Relaxed crystal structures

CrMoSe2S2 (P-6m2), relaxed in r2SCAN+rVV10:
{"group": "P-6m2", "cell": {"a": 3.223, "c": 12.693}, "sites": [["Cr", "1a", 0, 0, 0], ["Mo", "1d", "1/3", "2/3", 0.5], ["Se", "2h", "1/3", "2/3", 0.1255], ["S", "2g", 0, 0, 0.3786]]}

WMoSe2S2 (Pmc21), relaxed in r2SCAN+rVV10:
{"group": "Pmc2_1", "cell": {"a": 3.238, "b": 5.609, "c": 12.766}, "sites": [["Mo", "2a", 0, 0.332, 0.25], ["W", "2b", 0.5, 0.8345, 0.2495], ["S", "2a", 0, 0.6673, 0.1305], ["S", "2b", 0.5, 0.1657, 0.1303], ["Se", "2a", 0, 0.6666, 0.3825], ["Se", "2b", 0.5, 0.1664, 0.3829]]}

WMoSe2S2 (Pm), relaxed in r2SCAN+rVV10:
{"group": "Pm", "cell": {"a": 5.613, "b": 3.24, "c": 6.651, "beta": 106.34}, "sites": [["Mo", "1a", 0, 0, 0], ["W", "1b", 0.4972, 0.5, -0.0009], ["Se", "1a", 0.7537, 0, 0.2647], ["Se", "1b", 0.2542, 0.5, 0.2655], ["S", "1a", 0.5851, 0, 0.7611], ["S", "1b", 0.0865, 0.5, 0.7608]]}

TiMoH2S2 (Pmc21), relaxed in r2SCAN+rVV10:
{"group": "Pmc2_1", "cell": {"a": 3.127, "b": 5.353, "c": 8.309}, "sites": [["Mo", "2a", 0, 0.3365, 0.25], ["Ti", "2b", 0.5, 0.833, 0.2475], ["S", "2a", 0, 0.6743, 0.0564], ["S", "2b", 0.5, 0.1673, 0.0614], ["H", "2a", 0, 0.6508, 0.3413], ["H", "2b", 0.5, 0.1861, 0.3394]]}

CrMoSe2S2 (Pmc21), relaxed in r2SCAN+rVV10:
{"group": "Pmc2_1", "cell": {"a": 3.23, "b": 5.579, "c": 12.597}, "sites": [["Mo", "2a", 0, 0.3376, 0.25], ["Cr", "2b", 0.5, 0.8325, 0.2511], ["S", "2a", 0, 0.6786, 0.1361], ["S", "2b", 0.5, 0.1612, 0.1332], ["Se", "2a", 0, 0.6772, 0.3811], ["Se", "2b", 0.5, 0.1642, 0.3824]]}

SnMoO2S2 (P3m1), relaxed in r2SCAN+rVV10:
{"group": "P3m1", "cell": {"a": 3.188, "c": 10.648}, "sites": [["Sn", "1a", 0, 0, 0], ["O", "1b", "1/3", "2/3", 0.093], ["O", "1c", "2/3", "1/3", 0.907], ["Mo", "1b", "1/3", "2/3", 0.5024], ["S", "1a", 0, 0, 0.3569], ["S", "1a", 0, 0, 0.6476]]}

WMoTe2S2 (Pmc21), relaxed in r2SCAN+rVV10:
{"group": "Pmc2_1", "cell": {"a": 3.351, "b": 5.806, "c": 13.208}, "sites": [["Mo", "2a", 0, 0.3317, 0.25], ["W", "2b", 0.5, 0.835, 0.2487], ["S", "2a", 0, 0.6678, 0.1384], ["S", "2b", 0.5, 0.1654, 0.1381], ["Te", "2a", 0, 0.6663, 0.3928], ["Te", "2b", 0.5, 0.1668, 0.3936]]}

WMoO2S2 (Pmc21), relaxed in r2SCAN+rVV10:
{"group": "Pmc2_1", "cell": {"a": 2.983, "b": 5.169, "c": 11.146}, "sites": [["Mo", "2a", 0, 0.3312, 0.25], ["W", "2b", 0.5, 0.8356, 0.2495], ["O", "2a", 0, 0.6729, 0.1457], ["O", "2b", 0.5, 0.1609, 0.1455], ["S", "2a", 0, 0.6663, 0.3952], ["S", "2b", 0.5, 0.1668, 0.3955]]}

WMoTe2S2 (Pmma), relaxed in r2SCAN+rVV10:
{"group": "Pmma", "cell": {"a": 13.618, "b": 3.349, "c": 5.774}, "sites": [["Mo", "2e", 0.25, 0, 0.3897], ["W", "2f", 0.25, 0.5, 0.862], ["S", "4i", 0.1382, 0, 0.7119], ["Te", "4j", 0.114, 0.5, 0.2082]]}

WMoTe2S2 (Pmn21), relaxed in r2SCAN+rVV10:
{"group": "Pmn2_1", "cell": {"a": 3.314, "b": 5.83, "c": 13.55}, "sites": [["Mo", "2a", 0, 0.55, 0.25], ["W", "2a", 0, 0.0443, 0.7599], ["Te", "2a", 0, 0.8285, 0.4103], ["Te", "2a", 0, 0.3253, 0.5999], ["S", "2a", 0, 0.6681, 0.8462], ["S", "2a", 0, 0.1679, 0.1636]]}

WMoTe2S2 (Pmn21), relaxed in r2SCAN+rVV10:
{"group": "Pmn2_1", "cell": {"a": 3.217, "b": 6.263, "c": 13.441}, "sites": [["Mo", "2a", 0, 0.6644, 0.25], ["W", "2a", 0, 0.986, 0.7642], ["S", "2a", 0, 0.9175, 0.3852], ["S", "2a", 0, 0.2333, 0.6293], ["Te", "2a", 0, 0.5977, 0.877], ["Te", "2a", 0, 0.275, 0.1377]]}
